Relaxed crystal structures

BiAsS3 (Pnma), relaxed in r2SCAN+rVV10:
{"group": "Pnma", "cell": {"a": 7.889, "b": 9.791, "c": 6.417}, "sites": [["Bi", "4a", 0, 0, 0], ["As", "4c", 0.0192, 0.25, 0.483], ["S", "4c", 0.1103, 0.25, 0.8186], ["S", "8d", 0.1764, 0.0733, 0.3614]]}

Bi8MoAs7S24 (P1), relaxed in r2SCAN+rVV10:
{"group": "P1", "cell": {"a": 9.89, "b": 11.69, "c": 11.624, "alpha": 66.37, "beta": 110.57, "gamma": 69.72}, "sites": [["Bi", "1a", 0.0001, 0.0004, 0.0004], ["Bi", "1a", 1.1759, 0.1856, 0.3165], ["Bi", "1a", 0.6456, 0.682, 0.8154], ["Bi", "1a", 0.4976, 0.5079, 0.4855], ["Bi", "1a", -0.0027, 0.5015, 0.4855], ["Bi", "1a", 1.1703, 0.6682, 0.8255], ["Bi", "1a", 0.6454, 0.1695, 0.2993], ["Bi", "1a", 0.4482, 0.0192, -0.0393], ["Mo", "1a", 0.0568, 0.0715, 0.6123], ["As", "1a", 1.0279, 0.3431, 0.8663], ["As", "1a", 0.5458, 0.8413, 0.3666], ["As", "1a", 0.6277, 0.5402, 0.1678], ["As", "1a", 0.1098, 0.5637, 0.1504], ["As", "1a", 1.0399, 0.8419, 0.3775], ["As", "1a", 0.5511, 0.3262, 0.873], ["As", "1a", 0.6288, 0.0531, 0.6594], ["S", "1a", 0.2069, 0.1869, 0.5475], ["S", "1a", 0.9239, 0.2435, 0.9957], ["S", "1a", 0.4362, 0.5633, 0.6695], ["S", "1a", 0.7244, 0.853, 0.8878], ["S", "1a", 0.3274, 0.815, 0.7989], ["S", "1a", 0.7966, 0.5057, 0.6146], ["S", "1a", 0.3162, 0.8189, 0.3023], ["S", "1a", 0.8441, 0.4787, 0.133], ["S", "1a", 0.1167, 0.1036, 0.8179], ["S", "1a", 0.9908, 0.526, 0.9057], ["S", "1a", 0.5092, 0.9232, 0.5101], ["S", "1a", 0.6594, 0.6928, 0.2331], ["S", "1a", 0.2289, 0.6803, 0.0634], ["S", "1a", 0.9372, 0.7389, 0.505], ["S", "1a", 0.4096, 0.0796, 0.1505], ["S", "1a", 0.7429, 0.322, 0.4051], ["S", "1a", 0.3548, 0.3167, 0.3126], ["S", "1a", 0.8039, 0.9941, 0.1341], ["S", "1a", 0.3064, 0.3209, 0.7902], ["S", "1a", 0.8702, -0.0307, 0.6403], ["S", "1a", 0.1464, 0.6006, 0.3375], ["S", "1a", 0.9878, 0.051, 0.3931], ["S", "1a", 0.5121, 0.4077, 1.0182], ["S", "1a", 0.6708, 0.1949, 0.7358]]}

Bi8ReAs7S24 (P1), relaxed in r2SCAN+rVV10:
{"group": "P1", "cell": {"a": 9.918, "b": 11.635, "c": 11.601, "alpha": 66.54, "beta": 110.39, "gamma": 69.29}, "sites": [["Bi", "1a", 0.0001, 0.0004, 0.0004], ["Bi", "1a", 1.1559, 0.192, 0.3171], ["Bi", "1a", 0.6171, 0.6931, 0.8203], ["Bi", "1a", 0.484, 0.5043, 0.4904], ["Bi", "1a", -0.0136, 0.4942, 0.4931], ["Bi", "1a", 1.1435, 0.672, 0.8333], ["Bi", "1a", 0.6345, 0.1515, 0.2775], ["Bi", "1a", 0.4333, 0.022, -0.0293], ["Re", "1a", 0.0272, 0.0773, 0.6179], ["As", "1a", 0.9958, 0.3557, 0.8665], ["As", "1a", 0.5261, 0.8434, 0.3739], ["As", "1a", 0.6185, 0.5346, 0.1875], ["As", "1a", 0.0852, 0.5694, 0.1579], ["As", "1a", 1.0232, 0.8407, 0.396], ["As", "1a", 0.532, 0.3333, 0.873], ["As", "1a", 0.6134, 0.0601, 0.661], ["S", "1a", 0.1715, 0.1893, 0.5507], ["S", "1a", 0.9009, 0.2483, 0.999], ["S", "1a", 0.4167, 0.5697, 0.671], ["S", "1a", 0.6952, 0.8663, 0.8894], ["S", "1a", 0.2901, 0.8262, 0.7969], ["S", "1a", 0.7681, 0.5131, 0.6142], ["S", "1a", 0.2968, 0.823, 0.3085], ["S", "1a", 0.8266, 0.4797, 0.1423], ["S", "1a", 0.0908, 0.1115, 0.8147], ["S", "1a", 0.9553, 0.5398, 0.9042], ["S", "1a", 0.4913, 0.9251, 0.5195], ["S", "1a", 0.6457, 0.6972, 0.2409], ["S", "1a", 0.2104, 0.6829, 0.0751], ["S", "1a", 0.9303, 0.7312, 0.5278], ["S", "1a", 0.3723, 0.0889, 0.1513], ["S", "1a", 0.7285, 0.3188, 0.4213], ["S", "1a", 0.3276, 0.3252, 0.3116], ["S", "1a", 0.7621, 1.0112, 0.1577], ["S", "1a", 0.2884, 0.3245, 0.7955], ["S", "1a", 0.8565, -0.0279, 0.6431], ["S", "1a", 0.1191, 0.6103, 0.3435], ["S", "1a", 0.9757, 0.0549, 0.4091], ["S", "1a", 0.4973, 0.412, 1.022], ["S", "1a", 0.6593, 0.1978, 0.7427]]}

Bi7WAs8S24 (P1), relaxed in r2SCAN+rVV10:
{"group": "P1", "cell": {"a": 9.906, "b": 11.59, "c": 11.598, "alpha": 64.5, "beta": 108.89, "gamma": 70.4}, "sites": [["W", "1a", 0.003, 0.9953, 0.0011], ["Bi", "1a", 1.0057, 0.2404, 0.2484], ["Bi", "1a", 0.4944, 0.7437, 0.7426], ["Bi", "1a", 0.4986, 0.5137, 0.4777], ["Bi", "1a", 0.0068, 0.5012, 0.4885], ["Bi", "1a", 1.0006, 0.7399, 0.7601], ["Bi", "1a", 0.4767, 0.2537, 0.2378], ["Bi", "1a", 0.5188, -0.0168, 0.001], ["As", "1a", 0.0073, 0.1108, 0.6453], ["As", "1a", 0.9808, 0.3872, 0.8443], ["As", "1a", 0.4677, 0.8765, 0.3531], ["As", "1a", 0.5154, 0.6198, 0.1101], ["As", "1a", 0.0217, 0.6139, 0.1468], ["As", "1a", 0.9776, 0.898, 0.3565], ["As", "1a", 0.488, 0.3653, 0.8635], ["As", "1a", 0.558, 0.1051, 0.6506], ["S", "1a", 0.1187, 0.2217, 0.5239], ["S", "1a", 0.9145, 0.2333, 0.9875], ["S", "1a", 0.3818, 0.5903, 0.6435], ["S", "1a", 0.6393, 0.8779, 0.8526], ["S", "1a", 0.1421, 0.8935, 0.6632], ["S", "1a", 0.8611, 0.402, 0.632], ["S", "1a", 0.2598, 0.833, 0.2594], ["S", "1a", 0.7162, 0.5286, 0.063], ["S", "1a", 0.1809, 0.0185, 0.8931], ["S", "1a", 0.7715, 0.632, 0.7331], ["S", "1a", 0.3575, 0.9922, 0.4458], ["S", "1a", 0.6398, 0.6987, 0.2365], ["S", "1a", 0.095, 0.7617, 0.0111], ["S", "1a", 0.8841, 0.7701, 0.4815], ["S", "1a", 0.3839, 0.0923, 0.1386], ["S", "1a", 0.6059, 0.4028, 0.3281], ["S", "1a", 0.1187, 0.427, 0.1161], ["S", "1a", 0.8683, 0.9059, 0.1413], ["S", "1a", 0.3012, 0.3102, 0.7681], ["S", "1a", 0.7175, 0.023, 0.5688], ["S", "1a", 0.2433, 0.4767, 0.3933], ["S", "1a", 0.7831, 0.1427, 0.2524], ["S", "1a", 0.3603, 0.4805, 0.9511], ["S", "1a", 0.706, 0.1773, 0.7678]]}

Bi8MoAs7S24 (P1), relaxed in HSEsol:
{"group": "P1", "cell": {"a": 9.799, "b": 11.621, "c": 11.54, "alpha": 65.76, "beta": 110.1, "gamma": 69.75}, "sites": [["Bi", "1a", 0.0001, 0.0004, 0.0004], ["Bi", "1a", 1.1944, 0.1848, 0.3226], ["Bi", "1a", 0.6719, 0.6712, 0.8313], ["Bi", "1a", 0.4872, 0.5205, 0.4744], ["Bi", "1a", -0.0149, 0.5095, 0.483], ["Bi", "1a", 1.1853, 0.665, 0.8313], ["Bi", "1a", 0.6614, 0.1641, 0.2979], ["Bi", "1a", 0.4495, 0.0215, -0.0357], ["Mo", "1a", 0.0655, 0.0677, 0.6155], ["As", "1a", 1.0331, 0.3379, 0.8686], ["As", "1a", 0.547, 0.8459, 0.3683], ["As", "1a", 0.6315, 0.5382, 0.1701], ["As", "1a", 0.1211, 0.5616, 0.1543], ["As", "1a", 1.045, 0.8399, 0.3826], ["As", "1a", 0.5541, 0.3245, 0.8719], ["As", "1a", 0.6409, 0.0518, 0.6631], ["S", "1a", 0.2174, 0.1824, 0.5502], ["S", "1a", 0.9253, 0.2401, 0.9958], ["S", "1a", 0.442, 0.5621, 0.6684], ["S", "1a", 0.7385, 0.8477, 0.8939], ["S", "1a", 0.3367, 0.8104, 0.8023], ["S", "1a", 0.8011, 0.5066, 0.6164], ["S", "1a", 0.315, 0.8258, 0.309], ["S", "1a", 0.8543, 0.4832, 0.1417], ["S", "1a", 0.1213, 0.1025, 0.8197], ["S", "1a", 1.0111, 0.5075, 0.9246], ["S", "1a", 0.5215, 0.9244, 0.5139], ["S", "1a", 0.646, 0.69, 0.241], ["S", "1a", 0.2397, 0.6788, 0.0634], ["S", "1a", 0.9369, 0.7372, 0.5074], ["S", "1a", 0.4068, 0.0845, 0.1483], ["S", "1a", 0.7499, 0.3154, 0.4055], ["S", "1a", 0.3692, 0.3163, 0.3205], ["S", "1a", 0.8037, 1.0006, 0.1402], ["S", "1a", 0.3081, 0.3219, 0.7901], ["S", "1a", 0.8806, -0.0337, 0.6436], ["S", "1a", 0.1418, 0.6128, 0.3278], ["S", "1a", 1.0012, 0.0451, 0.4003], ["S", "1a", 0.5296, 0.4064, 1.02], ["S", "1a", 0.6785, 0.196, 0.7355]]}

Bi7NbAs8S24 (P1), relaxed in r2SCAN+rVV10:
{"group": "P1", "cell": {"a": 9.942, "b": 11.638, "c": 11.639, "alpha": 64.67, "beta": 108.93, "gamma": 70.15}, "sites": [["Nb", "1a", 0.0024, 0.9995, 0.0024], ["Bi", "1a", 0.9999, 0.258, 0.2417], ["Bi", "1a", 0.5186, 0.7476, 0.7613], ["Bi", "1a", 0.4994, 0.4889, 0.5175], ["Bi", "1a", -0.003, 0.4967, 0.5107], ["Bi", "1a", 0.9938, 0.7583, 0.7504], ["Bi", "1a", 0.5051, 0.2549, 0.2548], ["Bi", "1a", 0.4905, 0.0133, -0.0011], ["As", "1a", 0.0225, 0.1037, 0.6462], ["As", "1a", 0.9785, 0.3863, 0.8538], ["As", "1a", 0.4513, 0.8906, 0.3552], ["As", "1a", 0.5103, 0.6349, 0.1347], ["As", "1a", 0.0204, 0.6083, 0.1542], ["As", "1a", 0.989, 0.8907, 0.3545], ["As", "1a", 0.4849, 0.3804, 0.8869], ["As", "1a", 0.5324, 0.1242, 0.644], ["S", "1a", 0.1153, 0.2296, 0.5194], ["S", "1a", 0.9092, 0.2397, 0.9925], ["S", "1a", 0.3935, 0.5979, 0.6704], ["S", "1a", 0.6175, 0.9076, 0.8581], ["S", "1a", 0.213, 0.8599, 0.7449], ["S", "1a", 0.7641, 0.5136, 0.6085], ["S", "1a", 0.2975, 0.8155, 0.2466], ["S", "1a", 0.641, 0.5204, 0.0496], ["S", "1a", 0.1397, 0.0904, 0.8615], ["S", "1a", 0.8754, 0.5789, 0.8754], ["S", "1a", 0.2879, 0.9775, 0.4324], ["S", "1a", 0.6935, 0.6901, 0.2346], ["S", "1a", 0.0843, 0.7603, 0.0101], ["S", "1a", 0.8826, 0.7763, 0.476], ["S", "1a", 0.3692, 0.114, 0.1506], ["S", "1a", 0.6129, 0.411, 0.3525], ["S", "1a", 0.2265, 0.364, 0.263], ["S", "1a", 0.814, 0.9809, 0.1083], ["S", "1a", 0.361, 0.3016, 0.762], ["S", "1a", 0.6467, 0.0089, 0.5532], ["S", "1a", 0.1396, 0.5959, 0.3642], ["S", "1a", 0.8568, 0.1067, 0.3367], ["S", "1a", 0.2865, 0.4696, 0.9361], ["S", "1a", 0.7341, 0.1696, 0.7397]]}

Bi7AuAs8S24 (P1), relaxed in r2SCAN+rVV10:
{"group": "P1", "cell": {"a": 10.048, "b": 11.55, "c": 11.804, "alpha": 63.83, "beta": 109.89, "gamma": 70.91}, "sites": [["Au", "1a", -0.015, 1.0157, 0.0009], ["Bi", "1a", 1.005, 0.2505, 0.2562], ["Bi", "1a", 0.4948, 0.7461, 0.7488], ["Bi", "1a", 0.4942, 0.5212, 0.4804], ["Bi", "1a", -0.0197, 0.5418, 0.4721], ["Bi", "1a", 1.0065, 0.7327, 0.7841], ["Bi", "1a", 0.4826, 0.2497, 0.246], ["Bi", "1a", 0.5078, -0.0089, -0.0018], ["As", "1a", 0.0288, 0.1067, 0.6466], ["As", "1a", 0.9781, 0.3871, 0.8435], ["As", "1a", 0.4527, 0.8857, 0.352], ["As", "1a", 0.5002, 0.6243, 0.1128], ["As", "1a", 0.0286, 0.623, 0.1609], ["As", "1a", 0.9808, 0.89, 0.383], ["As", "1a", 0.4808, 0.364, 0.8685], ["As", "1a", 0.5657, 0.1029, 0.6597], ["S", "1a", 0.1137, 0.2377, 0.5092], ["S", "1a", 0.8975, 0.2485, 0.9797], ["S", "1a", 0.3889, 0.5902, 0.6519], ["S", "1a", 0.6437, 0.8769, 0.8615], ["S", "1a", 0.1497, 0.8838, 0.6701], ["S", "1a", 0.8589, 0.4081, 0.6302], ["S", "1a", 0.2442, 0.847, 0.2611], ["S", "1a", 0.7043, 0.5379, 0.0704], ["S", "1a", 0.2163, 0.0101, 0.8853], ["S", "1a", 0.7762, 0.6309, 0.747], ["S", "1a", 0.3577, 1.0039, 0.4448], ["S", "1a", 0.6144, 0.7065, 0.2377], ["S", "1a", 0.0928, 0.7791, 0.0224], ["S", "1a", 0.8898, 0.7653, 0.5172], ["S", "1a", 0.3768, 0.0969, 0.1363], ["S", "1a", 0.5965, 0.4025, 0.3357], ["S", "1a", 0.1244, 0.4383, 0.1279], ["S", "1a", 0.869, 0.8569, 0.2077], ["S", "1a", 0.2863, 0.3239, 0.7642], ["S", "1a", 0.7269, 0.0257, 0.5837], ["S", "1a", 0.2474, 0.4761, 0.4109], ["S", "1a", 0.7856, 0.1451, 0.2599], ["S", "1a", 0.3592, 0.4795, 0.9564], ["S", "1a", 0.6925, 0.1859, 0.774]]}

Bi8ZrAs7S24 (P1), relaxed in r2SCAN+rVV10:
{"group": "P1", "cell": {"a": 9.906, "b": 11.68, "c": 11.65, "alpha": 65.88, "beta": 110.13, "gamma": 70.71}, "sites": [["Bi", "1a", 0.0001, 0.0004, 0.0004], ["Bi", "1a", 0.9774, 0.2738, 0.2326], ["Bi", "1a", 0.475, 0.7497, 0.7676], ["Bi", "1a", 0.4673, 0.5181, 0.4937], ["Bi", "1a", -0.0147, 0.5065, 0.4943], ["Bi", "1a", 0.9701, 0.7448, 0.7445], ["Bi", "1a", 0.4545, 0.2849, 0.2037], ["Bi", "1a", 0.4648, 0.0088, -0.0237], ["Zr", "1a", -0.1006, 0.1388, 0.5827], ["As", "1a", 0.9399, 0.3934, 0.8497], ["As", "1a", 0.4635, 0.8994, 0.3791], ["As", "1a", 0.5001, 0.6429, 0.1272], ["As", "1a", 0.0059, 0.6111, 0.1338], ["As", "1a", 0.9499, 0.9121, 0.343], ["As", "1a", 0.4567, 0.3861, 0.8605], ["As", "1a", 0.5197, 0.1328, 0.6215], ["S", "1a", 0.0401, 0.2634, 0.4828], ["S", "1a", 0.849, 0.2622, 0.969], ["S", "1a", 0.3587, 0.6109, 0.6536], ["S", "1a", 0.6163, 0.9193, 0.8375], ["S", "1a", 0.1404, 0.8767, 0.7148], ["S", "1a", 0.7522, 0.5242, 0.5969], ["S", "1a", 0.3418, 0.8033, 0.2697], ["S", "1a", 0.5981, 0.5108, 0.0434], ["S", "1a", 0.0921, 0.1225, 0.8159], ["S", "1a", 0.8236, 0.5852, 0.8686], ["S", "1a", 0.285, 0.9982, 0.4396], ["S", "1a", 0.6995, 0.6927, 0.2059], ["S", "1a", 0.1081, 0.7215, 0.0135], ["S", "1a", 0.8573, 0.7858, 0.4618], ["S", "1a", 0.3588, 0.1052, 0.1516], ["S", "1a", 0.5875, 0.4167, 0.3474], ["S", "1a", 0.2122, 0.364, 0.2587], ["S", "1a", 0.7533, 1.017, 0.1002], ["S", "1a", 0.3598, 0.2943, 0.7356], ["S", "1a", 0.6691, 0.0455, 0.5282], ["S", "1a", 0.1074, 0.627, 0.3312], ["S", "1a", 0.8265, 0.1305, 0.3306], ["S", "1a", 0.2337, 0.4597, 0.8919], ["S", "1a", 0.7235, 0.1849, 0.7059]]}

Bi8RhAs7S24 (P1), relaxed in r2SCAN+rVV10:
{"group": "P1", "cell": {"a": 9.875, "b": 11.643, "c": 11.514, "alpha": 66.35, "beta": 110.2, "gamma": 69.65}, "sites": [["Bi", "1a", 0.0001, 0.0004, 0.0004], ["Bi", "1a", 1.1805, 0.1813, 0.3188], ["Bi", "1a", 0.6428, 0.6872, 0.8118], ["Bi", "1a", 0.4966, 0.508, 0.4832], ["Bi", "1a", -0.0051, 0.4991, 0.4851], ["Bi", "1a", 1.1723, 0.6716, 0.8251], ["Bi", "1a", 0.6486, 0.1645, 0.2965], ["Bi", "1a", 0.4267, 0.0255, -0.0605], ["Rh", "1a", 0.0454, 0.0755, 0.6049], ["As", "1a", 1.0192, 0.3476, 0.8619], ["As", "1a", 0.5431, 0.8436, 0.3578], ["As", "1a", 0.6354, 0.5336, 0.1738], ["As", "1a", 0.1086, 0.5631, 0.1518], ["As", "1a", 1.043, 0.8389, 0.3842], ["As", "1a", 0.5491, 0.3256, 0.8728], ["As", "1a", 0.6355, 0.0525, 0.6598], ["S", "1a", 0.2016, 0.1796, 0.5524], ["S", "1a", 0.9204, 0.2442, 0.9961], ["S", "1a", 0.4368, 0.5626, 0.6705], ["S", "1a", 0.7292, 0.8532, 0.8894], ["S", "1a", 0.3153, 0.83, 0.7932], ["S", "1a", 0.7857, 0.5143, 0.6104], ["S", "1a", 0.3144, 0.82, 0.3019], ["S", "1a", 0.8455, 0.4738, 0.1314], ["S", "1a", 0.0969, 0.1157, 0.7993], ["S", "1a", 0.9852, 0.5302, 0.9019], ["S", "1a", 0.5159, 0.9242, 0.5071], ["S", "1a", 0.6619, 0.6941, 0.2276], ["S", "1a", 0.2298, 0.6798, 0.0663], ["S", "1a", 0.937, 0.736, 0.5093], ["S", "1a", 0.401, 0.0823, 0.1392], ["S", "1a", 0.75, 0.3142, 0.411], ["S", "1a", 0.3539, 0.3168, 0.3148], ["S", "1a", 0.8064, 0.997, 0.142], ["S", "1a", 0.3023, 0.3234, 0.7862], ["S", "1a", 0.875, -0.0296, 0.6383], ["S", "1a", 0.1436, 0.6018, 0.3394], ["S", "1a", 0.9893, 0.0525, 0.3998], ["S", "1a", 0.5118, 0.4089, 1.0176], ["S", "1a", 0.6717, 0.196, 0.7357]]}

Bi7IrAs8S24 (P1), relaxed in r2SCAN+rVV10:
{"group": "P1", "cell": {"a": 9.905, "b": 11.476, "c": 11.53, "alpha": 64.4, "beta": 108.36, "gamma": 70.6}, "sites": [["Ir", "1a", 0.0105, 0.9856, 0.0109], ["Bi", "1a", 1.0017, 0.2389, 0.2468], ["Bi", "1a", 0.4875, 0.7422, 0.738], ["Bi", "1a", 0.4924, 0.5193, 0.4679], ["Bi", "1a", 0.0227, 0.4894, 0.4957], ["Bi", "1a", 0.9972, 0.7396, 0.7628], ["Bi", "1a", 0.4657, 0.2571, 0.2372], ["Bi", "1a", 0.5658, -0.0254, 0.0133], ["As", "1a", 0.0041, 0.1111, 0.6542], ["As", "1a", 0.9785, 0.3803, 0.8415], ["As", "1a", 0.4709, 0.8771, 0.3522], ["As", "1a", 0.5218, 0.6252, 0.1085], ["As", "1a", 0.0274, 0.6107, 0.151], ["As", "1a", 0.9838, 0.9005, 0.3683], ["As", "1a", 0.4805, 0.3688, 0.8628], ["As", "1a", 0.5767, 0.0948, 0.6675], ["S", "1a", 0.1226, 0.2146, 0.5312], ["S", "1a", 0.9169, 0.2218, 0.992], ["S", "1a", 0.3714, 0.5936, 0.6399], ["S", "1a", 0.6539, 0.8632, 0.8628], ["S", "1a", 0.14, 0.8922, 0.6671], ["S", "1a", 0.8542, 0.4056, 0.6231], ["S", "1a", 0.2695, 0.8289, 0.2551], ["S", "1a", 0.715, 0.5241, 0.0584], ["S", "1a", 0.1733, 0.0262, 0.8958], ["S", "1a", 0.7693, 0.6242, 0.7355], ["S", "1a", 0.356, 0.9925, 0.4448], ["S", "1a", 0.6575, 0.6995, 0.2352], ["S", "1a", 0.1031, 0.7613, 0.0166], ["S", "1a", 0.8897, 0.767, 0.4868], ["S", "1a", 0.3913, 0.0922, 0.1384], ["S", "1a", 0.6075, 0.4088, 0.3256], ["S", "1a", 0.1119, 0.4321, 0.1062], ["S", "1a", 0.8996, 0.8874, 0.1612], ["S", "1a", 0.3013, 0.3047, 0.7747], ["S", "1a", 0.7168, 0.0209, 0.569], ["S", "1a", 0.2583, 0.4566, 0.3958], ["S", "1a", 0.7779, 0.145, 0.2521], ["S", "1a", 0.3565, 0.4827, 0.9537], ["S", "1a", 0.724, 0.1588, 0.792]]}

BiAsS3 (P212121), relaxed in r2SCAN+rVV10:
{"group": "P2_12_12_1", "cell": {"a": 7.966, "b": 9.952, "c": 6.136}, "sites": [["Bi", "4a", -0.005, -0.0061, 0.2591], ["As", "4a", 0.0316, 0.2395, 0.7321], ["S", "4a", 0.12, 0.2383, 0.082], ["S", "4a", 0.2307, 0.1104, 0.5702], ["S", "4a", 0.1348, 0.4477, 0.6472]]}
